Relaxed structures: Pbcn CaNb2O6(100) on F-43m ZnSe(110)

3 cells of CaNb2O6(100) on 4 of ZnSe(110), with [010] along [001]; the film is strained by +2.2% and −1.6% in the plane and −0.5% along its normal. The learned potential PET-MAD placed the film on the substrate, for up to three pairs of terminations. DFT then relaxed up to 6 Å on each side of the interface, with the rest of the substrate held and the rest of the film rigid, and the same atoms of each slab alone.

The interface (18 Ca, 36 Nb, 108 O, 40 Se and 40 Zn atoms), relaxed in r2SCAN+rVV10:
242
Lattice="0 5.6447 0 -15.9657 0 0 0 0 56" pbc="T T F"
Se -11.977 4.357 7.2
Se -7.986 4.357 7.2
Se -3.995 4.357 7.2
Se -0.003 4.357 7.2
Zn -13.975 3.236 7.833
Zn -9.983 3.236 7.833
Zn -5.992 3.236 7.833
Zn -2 3.236 7.833
Zn -11.973 5.633 9.269
Zn -7.982 5.633 9.269
Zn -3.991 5.633 9.269
Zn 0.001 5.633 9.269
Se -13.971 1.408 9.37
Se -9.979 1.408 9.37
Se -5.988 1.408 9.37
Se -1.996 1.408 9.37
Se -11.974 4.252 11.325
Se -7.982 4.252 11.325
Se -3.991 4.252 11.325
Se 0 4.252 11.325
Zn -13.969 2.833 11.369
Zn -9.977 2.833 11.369
Zn -5.986 2.833 11.369
Zn -1.994 2.833 11.369
Zn -11.974 0 13.338
Zn -7.983 0 13.338
Zn -3.991 0 13.338
Zn 0 0 13.338
Se -13.97 1.411 13.338
Se -9.979 1.411 13.338
Se -5.987 1.411 13.338
Se -1.996 1.411 13.338
Zn -13.97 2.822 15.334
Zn -9.979 2.822 15.334
Zn -5.987 2.822 15.334
Zn -1.996 2.822 15.334
Se -11.974 4.234 15.334
Se -7.983 4.234 15.334
Se -3.991 4.234 15.334
Se 0 4.234 15.334
Zn -11.974 0 17.33
Zn -7.983 0 17.33
Zn -3.991 0 17.33
Zn 0 0 17.33
Se -13.97 1.411 17.33
Se -9.979 1.411 17.33
Se -5.987 1.411 17.33
Se -1.996 1.411 17.33
Zn -13.97 2.822 19.326
Zn -9.979 2.822 19.326
Zn -5.987 2.822 19.326
Zn -1.996 2.822 19.326
Se -11.974 4.234 19.326
Se -7.983 4.234 19.326
Se -3.991 4.234 19.326
Se 0 4.234 19.326
Zn -8.016 0.001 21.308
Zn -3.982 0.043 21.261
Se -13.954 1.406 21.294
Se -10.008 1.391 21.314
Se -6.002 1.417 21.321
Se -1.975 1.417 21.305
Zn -15.924 5.632 21.322
Zn -12.005 5.549 21.421
Zn -13.806 2.74 23.344
Zn -10.238 2.798 23.286
Zn -6.018 2.866 23.295
Zn -1.917 2.864 23.268
Se -15.898 4.237 23.333
Se -8.049 4.206 23.33
Se -3.985 4.235 23.262
Se -12.007 4.343 23.517
Zn -7.922 0.506 24.712
Zn -4.028 0.479 24.686
Zn -15.852 0.485 24.852
Se -13.802 1.405 25.33
Se -2.001 1.505 25.298
Se -9.905 1.547 25.386
Se -5.947 1.623 25.392
Ca -8.119 3.461 27.041
Ca -13.287 3.867 26.965
Ca -2.791 3.662 27.188
Zn -10.545 0.432 27.497
O -9.909 4.321 28.101
O -7.363 5.381 28.073
O -12.349 5.635 28.077
O -15.077 4.362 28.165
O -4.648 4.377 28.174
O -1.902 5.434 28.188
O -3.878 1.814 28.329
O -14.636 1.672 28.42
O -9.322 1.664 28.415
O -6.737 2.519 28.434
O -12.022 2.647 28.416
O -1.327 2.6 28.43
Nb -7.656 0.959 29.313
Nb -13.126 1.138 29.324
Nb -2.39 1.062 29.305
Nb -5.105 3.102 29.315
Nb -15.71 3.162 29.312
Nb -10.433 3.122 29.42
O -5.969 1.226 30.43
O -0.665 1.315 30.483
O -11.275 1.369 30.464
O -13.93 2.908 30.488
O -8.703 2.925 30.502
O -3.379 2.952 30.52
O -13.943 0.096 30.717
O -8.672 0.079 30.706
O -3.309 0.112 30.728
O -6.014 4.109 30.735
O -0.636 4.146 30.747
O -11.312 4.188 30.723
Nb -2.39 3.895 31.848
Nb -5.035 0.321 31.894
Nb -15.728 0.354 31.873
Nb -10.378 0.35 31.882
Nb -13.063 3.917 31.891
Nb -7.716 3.896 31.862
O -14.559 4.575 32.876
O -9.237 4.575 32.876
O -3.915 4.575 32.876
O -11.897 5.332 32.878
O -6.575 5.332 32.878
O -1.253 5.332 32.878
O -15.177 1.619 33.006
O -9.855 1.619 33.006
O -4.533 1.619 33.006
O -12.515 2.645 33.007
O -7.193 2.645 33.007
O -1.871 2.645 33.007
Ca -13.36 0.852 34.331
Ca -8.038 0.852 34.331
Ca -2.716 0.852 34.331
Ca -10.694 3.412 34.331
Ca -5.372 3.412 34.331
Ca -0.05 3.412 34.331
O -11.536 1.62 35.655
O -6.215 1.62 35.655
O -0.893 1.62 35.655
O -14.199 2.64 35.661
O -8.877 2.64 35.661
O -3.555 2.64 35.661
O -12.156 4.576 35.785
O -6.834 4.576 35.785
O -1.512 4.576 35.785
O -14.82 5.328 35.785
O -9.498 5.328 35.785
O -4.176 5.328 35.785
Nb -11 0.353 36.789
Nb -5.678 0.353 36.789
Nb -0.356 0.353 36.789
Nb -13.66 3.909 36.79
Nb -8.338 3.909 36.79
Nb -3.016 3.909 36.79
O -12.764 0.114 37.922
O -7.442 0.114 37.922
O -2.12 0.114 37.922
O -15.419 4.151 37.927
O -10.097 4.151 37.927
O -4.775 4.151 37.927
O -15.42 1.327 38.189
O -10.098 1.327 38.189
O -4.777 1.327 38.189
O -12.758 2.937 38.19
O -7.436 2.937 38.19
O -2.114 2.937 38.19
Nb -13.662 1.086 39.327
Nb -8.34 1.086 39.327
Nb -3.018 1.086 39.327
Nb -10.998 3.176 39.326
Nb -5.677 3.176 39.326
Nb -0.355 3.176 39.326
O -12.155 1.752 40.328
O -6.833 1.752 40.328
O -1.511 1.752 40.328
O -14.816 2.509 40.33
O -9.494 2.509 40.33
O -4.172 2.509 40.33
O -11.536 4.442 40.458
O -6.214 4.442 40.458
O -0.892 4.442 40.458
O -14.198 5.464 40.459
O -8.876 5.464 40.459
O -3.554 5.464 40.459
Ca -10.697 0.588 41.784
Ca -5.375 0.588 41.784
Ca -0.053 0.588 41.784
Ca -13.354 3.675 41.783
Ca -8.032 3.675 41.783
Ca -2.711 3.675 41.783
O -15.175 4.44 43.11
O -9.853 4.44 43.11
O -4.531 4.44 43.11
O -12.515 5.47 43.107
O -7.193 5.47 43.107
O -1.871 5.47 43.107
O -14.563 1.751 43.243
O -9.241 1.751 43.243
O -3.919 1.751 43.243
O -11.901 2.515 43.242
O -6.579 2.515 43.242
O -1.257 2.515 43.242
Nb -13.05 1.095 44.24
Nb -7.728 1.095 44.24
Nb -2.406 1.095 44.24
Nb -15.714 3.18 44.244
Nb -10.392 3.18 44.244
Nb -5.07 3.18 44.244
O -11.305 1.345 45.41
O -5.983 1.345 45.41
O -0.661 1.345 45.41
O -13.968 2.94 45.373
O -8.646 2.94 45.373
O -3.325 2.94 45.373
O -11.309 4.163 45.62
O -5.987 4.163 45.62
O -0.665 4.163 45.62
O -13.955 0.142 45.66
O -8.633 0.142 45.66
O -3.311 0.142 45.66
Nb -13.065 3.953 46.749
Nb -7.744 3.953 46.749
Nb -2.422 3.953 46.749
Nb -15.709 0.389 46.823
Nb -10.387 0.389 46.823
Nb -5.065 0.389 46.823
O -14.591 4.556 47.742
O -9.27 4.556 47.742
O -3.948 4.556 47.742
O -11.826 5.256 47.825
O -6.504 5.256 47.825
O -1.182 5.256 47.825
O -12.588 2.686 47.902
O -7.266 2.686 47.902
O -1.944 2.686 47.902
O -15.228 1.619 48.006
O -9.906 1.619 48.006
O -4.584 1.619 48.006
Ca -10.762 3.427 48.809
Ca -5.441 3.427 48.809
Ca -0.119 3.427 48.809

The strained slab of Pbcn CaNb2O6(100) alone (18 Ca, 36 Nb and 108 O atoms), relaxed in r2SCAN+rVV10:
162
Lattice="0 5.6447 0 -15.9657 0 0 0 0 34.56" pbc="T T F"
Ca -13.431 3.66 6.551
Ca -8.109 3.659 6.55
Ca -2.787 3.659 6.55
O -12.559 5.464 7.33
O -7.237 5.464 7.33
O -1.915 5.464 7.329
O -15.256 4.401 7.445
O -9.934 4.401 7.445
O -4.612 4.401 7.445
O -14.488 1.829 7.515
O -9.166 1.829 7.515
O -3.845 1.829 7.515
O -11.932 2.522 7.588
O -6.61 2.522 7.588
O -1.289 2.522 7.588
Nb -13.037 1.046 8.518
Nb -7.715 1.046 8.517
Nb -2.394 1.046 8.517
Nb -15.727 3.121 8.591
Nb -10.405 3.121 8.591
Nb -5.083 3.121 8.591
O -11.302 1.294 9.68
O -5.979 1.294 9.68
O -0.658 1.293 9.68
O -13.979 2.925 9.72
O -8.657 2.925 9.72
O -3.335 2.924 9.72
O -13.97 0.099 9.929
O -8.649 0.099 9.929
O -3.327 0.099 9.929
O -11.319 4.134 9.968
O -5.997 4.134 9.968
O -0.675 4.134 9.968
Nb -15.705 0.34 11.101
Nb -10.383 0.34 11.1
Nb -5.061 0.34 11.101
Nb -13.047 3.904 11.094
Nb -7.725 3.904 11.094
Nb -2.403 3.903 11.094
O -14.563 4.573 12.098
O -9.241 4.573 12.098
O -3.919 4.573 12.098
O -11.901 5.33 12.1
O -6.579 5.33 12.1
O -1.257 5.33 12.1
O -15.181 1.617 12.229
O -9.859 1.617 12.229
O -4.537 1.617 12.229
O -12.519 2.643 12.23
O -7.197 2.643 12.23
O -1.875 2.643 12.23
Ca -13.364 0.849 13.554
Ca -8.042 0.849 13.554
Ca -2.72 0.849 13.554
Ca -10.698 3.41 13.554
Ca -5.376 3.41 13.554
Ca -0.054 3.41 13.554
O -11.54 1.618 14.878
O -6.218 1.618 14.878
O -0.897 1.618 14.878
O -14.203 2.638 14.883
O -8.881 2.638 14.883
O -3.559 2.638 14.883
O -12.16 4.574 15.007
O -6.838 4.574 15.007
O -1.516 4.574 15.007
O -14.824 5.326 15.007
O -9.502 5.326 15.007
O -4.18 5.326 15.007
Nb -11.004 0.351 16.011
Nb -5.682 0.351 16.011
Nb -0.36 0.351 16.011
Nb -13.664 3.907 16.012
Nb -8.342 3.907 16.012
Nb -3.02 3.907 16.012
O -12.767 0.112 17.144
O -7.446 0.112 17.144
O -2.124 0.112 17.144
O -15.423 4.148 17.15
O -10.101 4.148 17.15
O -4.779 4.148 17.15
O -15.424 1.325 17.412
O -10.102 1.325 17.412
O -4.78 1.325 17.412
O -12.762 2.934 17.412
O -7.44 2.934 17.412
O -2.118 2.934 17.412
Nb -13.666 1.084 18.549
Nb -8.344 1.084 18.549
Nb -3.022 1.084 18.549
Nb -11.002 3.173 18.549
Nb -5.681 3.173 18.549
Nb -0.359 3.173 18.549
O -12.159 1.75 19.551
O -6.837 1.75 19.551
O -1.515 1.75 19.551
O -14.82 2.506 19.552
O -9.498 2.506 19.552
O -4.176 2.506 19.552
O -11.54 4.44 19.681
O -6.218 4.44 19.681
O -0.896 4.44 19.681
O -14.202 5.461 19.681
O -8.88 5.461 19.681
O -3.558 5.461 19.681
Ca -10.7 0.585 21.007
Ca -5.379 0.585 21.007
Ca -0.057 0.585 21.007
Ca -13.358 3.673 21.006
Ca -8.036 3.673 21.006
Ca -2.715 3.673 21.006
O -15.178 4.438 22.333
O -9.857 4.438 22.333
O -4.535 4.438 22.333
O -12.519 5.468 22.329
O -7.197 5.468 22.329
O -1.875 5.468 22.329
O -14.567 1.749 22.466
O -9.245 1.749 22.466
O -3.923 1.749 22.466
O -11.905 2.512 22.464
O -6.583 2.512 22.464
O -1.261 2.512 22.464
Nb -13.053 1.093 23.463
Nb -7.732 1.093 23.463
Nb -2.41 1.093 23.463
Nb -15.718 3.178 23.466
Nb -10.396 3.178 23.466
Nb -5.074 3.178 23.466
O -11.309 1.343 24.632
O -5.987 1.343 24.632
O -0.665 1.343 24.632
O -13.972 2.938 24.595
O -8.65 2.938 24.595
O -3.329 2.938 24.595
O -11.313 4.161 24.843
O -5.991 4.161 24.843
O -0.669 4.161 24.843
O -13.959 0.14 24.883
O -8.637 0.14 24.883
O -3.315 0.14 24.883
Nb -15.713 0.387 26.046
Nb -10.391 0.387 26.046
Nb -5.069 0.387 26.046
Nb -13.069 3.951 25.971
Nb -7.747 3.951 25.971
Nb -2.426 3.951 25.971
O -14.595 4.554 26.964
O -9.274 4.554 26.964
O -3.952 4.554 26.964
O -11.83 5.254 27.047
O -6.508 5.254 27.047
O -1.186 5.254 27.047
O -12.592 2.684 27.124
O -7.27 2.684 27.124
O -1.948 2.684 27.124
O -15.232 1.616 27.228
O -9.91 1.616 27.228
O -4.588 1.616 27.228
Ca -10.767 3.425 28.031
Ca -5.445 3.425 28.031
Ca -0.123 3.425 28.031
